Relaxed crystal structures

BiMg2O2(PO4) (Cmcm), relaxed in HSE06:
{"group": "Cmcm", "cell": {"a": 7.813, "b": 11.994, "c": 5.277}, "sites": [["Bi", "4c", 0, 0.0952, 0.25], ["Mg", "8g", 0.1959, 0.4029, 0.25], ["P", "4c", 0, 0.6984, 0.25], ["O", "8e", 0.1704, 0, 0], ["O", "8f", 0, 0.3755, 0.5081], ["O", "8g", 0.1613, 0.7693, 0.25]]}

Bi(C2O4)(OH) (Pnma), relaxed in HSE06:
{"group": "Pnma", "cell": {"a": 6.177, "b": 11.377, "c": 6.235}, "sites": [["Bi", "4c", 0.797, 0.25, 0.4948], ["O", "4c", 0.4541, 0.25, 0.31], ["H", "4c", 0.3432, 0.25, 0.4195], ["C", "8d", 0.8998, 0.9759, 0.4401], ["O", "8d", 0.7535, 0.0457, 0.3935], ["O", "8d", 0.101, 0.1323, 0.6021]]}

Bi(CO3)F (P-6m2), relaxed in r2SCAN:
{"group": "P-6m2", "cell": {"a": 5.039, "c": 4.519}, "sites": [["Bi", "1a", 0, 0, 0], ["C", "1c", "1/3", "2/3", 0], ["O", "3j", 0.4803, 0.5197, 0], ["F", "1b", 0, 0, 0.5]]}

Bi(CO3)F (Amm2), relaxed in HSE06:
{"group": "Amm2", "cell": {"a": 4.999, "b": 4.327, "c": 7.772}, "sites": [["Bi", "2a", 0, 0, 0], ["C", "2b", 0.5, 0, 0.1553], ["O", "2b", 0.5, 0, 0.9906], ["O", "4c", 0.2745, 0, 0.2331], ["F", "2a", 0, 0, 0.5801]]}

Bi2(CO3)2(SO4) (P-421m), relaxed in r2SCAN:
{"group": "P-42_1m", "cell": {"a": 9.57, "c": 5.032}, "sites": [["Bi", "4e", 0.8033, 0.3033, 0.8117], ["S", "2a", 0, 0, 0], ["O", "8f", 0.1134, 0.0486, 0.1758], ["C", "4e", 0.7183, 0.2183, 0.303], ["O", "4e", 0.8135, 0.3135, 0.2937], ["O", "4e", 0.6741, 0.1741, 0.5275], ["O", "4e", 0.6704, 0.1704, 0.0812]]}

Bi4SiO4(CO3)4 (I-42d), relaxed in HSE06:
{"group": "I-42d", "cell": {"a": 13.176, "c": 10.116}, "sites": [["Bi", "16e", 0.9637, 0.2436, 0.8825], ["Si", "4a", 0, 0, 0], ["O", "16e", 0.9679, 0.0907, 0.8994], ["C", "8d", 0.0547, 0.25, 0.125], ["O", "8d", 0.9571, 0.25, 0.125], ["O", "16e", 0.1011, 0.2544, 0.0144], ["C", "8d", 0.4578, 0.25, 0.125], ["O", "8d", 0.5542, 0.25, 0.125], ["O", "16e", 0.0911, 0.2442, 0.7348]]}

Bi(CO3)F (Fdd2), relaxed in HSE06:
{"group": "Fdd2", "cell": {"a": 9.252, "b": 12.649, "c": 18.034}, "sites": [["Bi", "16b", 0.0917, 0.1348, 0], ["F", "16b", 0.1326, 0.9724, 1.0077], ["C", "16b", 0.3268, 0.1332, 0.095], ["O", "16b", 0.2019, 0.1162, 0.1229], ["O", "16b", 0.3346, 0.1541, 0.0252], ["O", "16b", 0.4383, 0.1323, 0.1365]]}

Bi(CO3)(OH) (Pna21), relaxed in r2SCAN:
{"group": "Pna2_1", "cell": {"a": 10.104, "b": 6.782, "c": 5.583}, "sites": [["Bi", "4a", 0.0496, 0.228, 0], ["O", "4a", 0.9528, 0.9751, 0.1691], ["H", "4a", 0.8818, 0.9348, 0.0592], ["C", "4a", 0.3137, 0.1369, 0.197], ["O", "4a", 0.3191, 0.1893, 0.9739], ["O", "4a", 0.2005, 0.1281, 0.3], ["O", "4a", 0.4219, 0.0994, 0.3082]]}

Bi(CO3)F (Pnma), relaxed in HSE06:
{"group": "Pnma", "cell": {"a": 8.835, "b": 5.082, "c": 8.811}, "sites": [["Bi", "4c", 0.2051, 0.25, 0.2149], ["C", "4c", 0.2832, 0.25, 0.8448], ["O", "4c", 0.3219, 0.25, 0.7057], ["O", "8d", 0.2375, 0.5312, 0.4139], ["F", "4c", 0.4569, 0.25, 0.2169]]}

Bi(CO3)(OH) (P212121), relaxed in HSE06:
{"group": "P2_12_12_1", "cell": {"a": 5.043, "b": 7.637, "c": 8.687}, "sites": [["Bi", "4a", 0.0186, 0.0544, 0.1818], ["H", "4a", 0.1465, 0.7553, 0.0346], ["C", "4a", 0.0129, 0.5356, 0.6978], ["O", "4a", -0.005, 0.2812, 0.3933], ["O", "4a", -0.0058, 0.9637, 0.6695], ["O", "4a", 0.2058, 0.0632, 0.8729], ["O", "4a", 0.2363, 0.5735, 0.6375]]}

NaBi(CO3)2 (R-3), relaxed in r2SCAN:
{"group": "R-3", "cell": {"a": 5.036, "c": 16.963}, "sites": [["Na", "3a", 0, 0, 0], ["Bi", "3b", 0, 0, 0.5], ["C", "6c", 0, 0, 0.247], ["O", "18f", 0.0154, 0.2629, 0.753]]}

NaBi(CO3)2 (C2/c), relaxed in HSE06:
{"group": "C2/c", "cell": {"a": 8.649, "b": 9.749, "c": 6.485, "beta": 107.38}, "sites": [["Na", "4e", 0, 0.1303, 0.25], ["Bi", "4e", 0, 0.6491, 0.25], ["C", "8f", 0.251, 0.3879, 0.2254], ["O", "8f", 0.1212, 0.1708, 0.6489], ["O", "8f", 0.1341, 0.3119, 0.1147], ["O", "8f", 0.2442, 0.4829, 0.7167]]}

NaBi(CO3)2 (Pmc21), relaxed in HSE06:
{"group": "Pmc2_1", "cell": {"a": 5.15, "b": 6.664, "c": 7.08}, "sites": [["Na", "2a", 0, 0.0605, 0], ["Bi", "2b", 0.5, 0.3482, 0.3424], ["C", "2a", 0, 0.491, 0.974], ["C", "2b", 0.5, 0.0679, 0.7144], ["O", "2a", 0, 0.3329, 0.4033], ["O", "2b", 0.5, 0.2423, 0.6344], ["O", "4c", 0.2179, 0.4034, 1.0042], ["O", "4c", 0.2885, 0.0197, 0.2551]]}

KBi(CO3)2 (C2/c), relaxed in r2SCAN:
{"group": "C2/c", "cell": {"a": 9.201, "b": 9.523, "c": 6.901, "beta": 110.29}, "sites": [["K", "4e", 0, 0.092, 0.25], ["Bi", "4e", 0, 0.652, 0.25], ["C", "8f", 0.2313, 0.3731, 0.1818], ["O", "8f", 0.1342, 0.1629, 0.6867], ["O", "8f", 0.1359, 0.2757, 0.0858], ["O", "8f", 0.1971, 0.4979, 0.6466]]}

KBi(CO3)2 (C2/c), relaxed in HSE06:
{"group": "C2/c", "cell": {"a": 9.212, "b": 9.641, "c": 7.051, "beta": 110.78}, "sites": [["K", "4e", 0, 0.0959, 0.25], ["Bi", "4e", 0, 0.6567, 0.25], ["C", "8f", 0.2308, 0.3739, 0.1823], ["O", "8f", 0.1343, 0.1641, 0.6907], ["O", "8f", 0.1351, 0.2796, 0.0836], ["O", "8f", 0.1979, 0.4991, 0.6566]]}
